Relaxed surfaces of NaCuHfSe3 (Pnma)

Miller indices refer to the conventional cell with roughly a = 13.5 Å, b = 3.8 Å, c = 10.2 Å. A slab's termination, or an adsorbate's site, needn't be the most stable one. Unless it was free, the lattice is the bulk crystal's, which may come from another functional.

A (100) slab (4 Cu, 4 Hf, 4 Na and 12 Se atoms), relaxed in r2SCAN+rVV10:
24
Lattice="3.81 0 0 0 10.2198 0 0 0 27.7461" pbc="T T F"
Na 2.858 5.637 7.937
Se 0.953 7.704 8.651
Se 2.858 0.65 9.11
Se 0.953 3.872 9.116
Cu 0.953 6.048 10.441
Hf 2.858 8.464 10.382
Hf 0.953 1.74 10.634
Cu 2.858 4.194 10.674
Se 2.858 6.359 11.946
Se 0.953 9.539 11.937
Se 2.858 2.493 12.373
Na 0.953 4.619 13.511
Na 2.858 9.729 14.235
Se 0.953 7.602 15.373
Se 0.953 1.249 15.8
Se 2.858 4.43 15.809
Hf 2.858 6.849 17.112
Cu 0.953 9.304 17.072
Cu 2.858 0.938 17.305
Hf 0.953 3.354 17.364
Se 0.953 5.759 18.636
Se 2.858 8.982 18.63
Se 2.858 2.594 19.095
Na 0.953 0.527 19.809

A (101) slab (8 Cu, 8 Hf, 8 Na and 24 Se atoms), relaxed in r2SCAN+rVV10:
48
Lattice="3.81 0 0 0 16.8236 0 0 0 31.018" pbc="T T F"
Se 0.953 8.059 7.376
Cu 2.858 7.067 8.241
Se 0.953 1 8.32
Cu 0.953 15.48 8.256
Se 2.858 14.327 8.932
Na 0.953 12.188 9.305
Hf 2.858 0.001 9.848
Na 0.953 4.226 10.009
Hf 0.953 8.18 9.952
Se 2.858 10.102 10.035
Se 2.858 6.372 10.528
Se 2.858 2.411 11.175
Se 0.953 16.239 11.731
Se 0.953 12.356 12.35
Se 0.953 8.634 12.743
Hf 2.858 10.534 12.79
Hf 0.953 1.842 13.015
Na 2.858 14.618 13.31
Se 0.953 4.367 13.671
Na 2.858 6.694 13.949
Se 2.858 0.936 14.63
Cu 0.953 11.943 14.731
Cu 2.858 3.352 14.85
Se 2.858 10.534 15.382
Se 0.953 14.299 15.636
Cu 0.953 4.657 16.168
Cu 2.858 12.889 16.287
Se 0.953 7.073 16.388
Na 0.953 1.315 17.069
Se 2.858 3.642 17.347
Na 0.953 10.215 17.708
Hf 2.858 6.167 18.003
Hf 0.953 14.299 18.228
Se 2.858 16.199 18.275
Se 2.858 12.477 18.668
Se 2.858 8.593 19.287
Se 0.953 5.598 19.843
Se 0.953 1.637 20.49
Na 2.858 3.783 21.009
Se 0.953 14.73 20.983
Hf 2.858 16.652 21.066
Hf 0.953 8.008 21.17
Na 2.858 12.645 21.713
Se 0.953 10.505 22.086
Se 2.858 7.009 22.698
Cu 0.953 0.942 22.777
Cu 2.858 9.352 22.762
Se 2.858 16.773 23.642

A (100) slab (8 Cu, 8 Hf, 8 Na and 24 Se atoms), relaxed in r2SCAN+rVV10 with the first 26 atoms held:
48
Lattice="3.81 0 0 0 10.2198 0 0 0 41.1099" pbc="T T F"
Na 0.953 4.659 13.564
Na 2.858 9.769 14.182
Se 0.953 7.632 15.355
Se 0.953 1.227 15.789
Se 2.858 4.456 15.827
Hf 2.858 6.926 17.073
Cu 0.953 9.301 17.109
Cu 2.858 0.919 17.319
Hf 0.953 3.293 17.355
Se 0.953 5.764 18.601
Se 2.858 8.993 18.639
Se 2.858 2.588 19.073
Na 0.953 0.451 20.246
Na 2.858 5.561 20.864
Se 0.953 7.698 22.037
Se 2.858 0.654 22.509
Se 0.953 3.883 22.471
Cu 0.953 6.028 23.791
Hf 2.858 8.403 23.755
Hf 0.953 1.817 24.037
Cu 2.858 4.191 24
Se 2.858 6.337 25.321
Se 0.953 9.566 25.283
Se 2.858 2.522 25.755
Na 0.953 4.659 26.928
Na 2.858 9.769 27.546
Na 2.858 5.652 7.937
Se 0.953 7.721 8.646
Se 2.858 0.672 9.113
Se 0.953 3.896 9.121
Cu 0.953 6.07 10.443
Hf 2.858 8.481 10.373
Hf 0.953 1.765 10.639
Cu 2.858 4.214 10.679
Se 2.858 6.382 11.947
Se 0.953 9.558 11.927
Se 2.858 2.516 12.379
Se 0.953 7.626 28.731
Se 0.953 1.272 29.163
Se 2.858 4.448 29.183
Cu 0.953 9.324 30.431
Hf 2.858 6.875 30.471
Cu 2.858 0.96 30.667
Hf 0.953 3.371 30.737
Se 0.953 5.782 31.997
Se 2.858 9.005 31.989
Se 2.858 2.611 32.464
Na 0.953 0.542 33.173
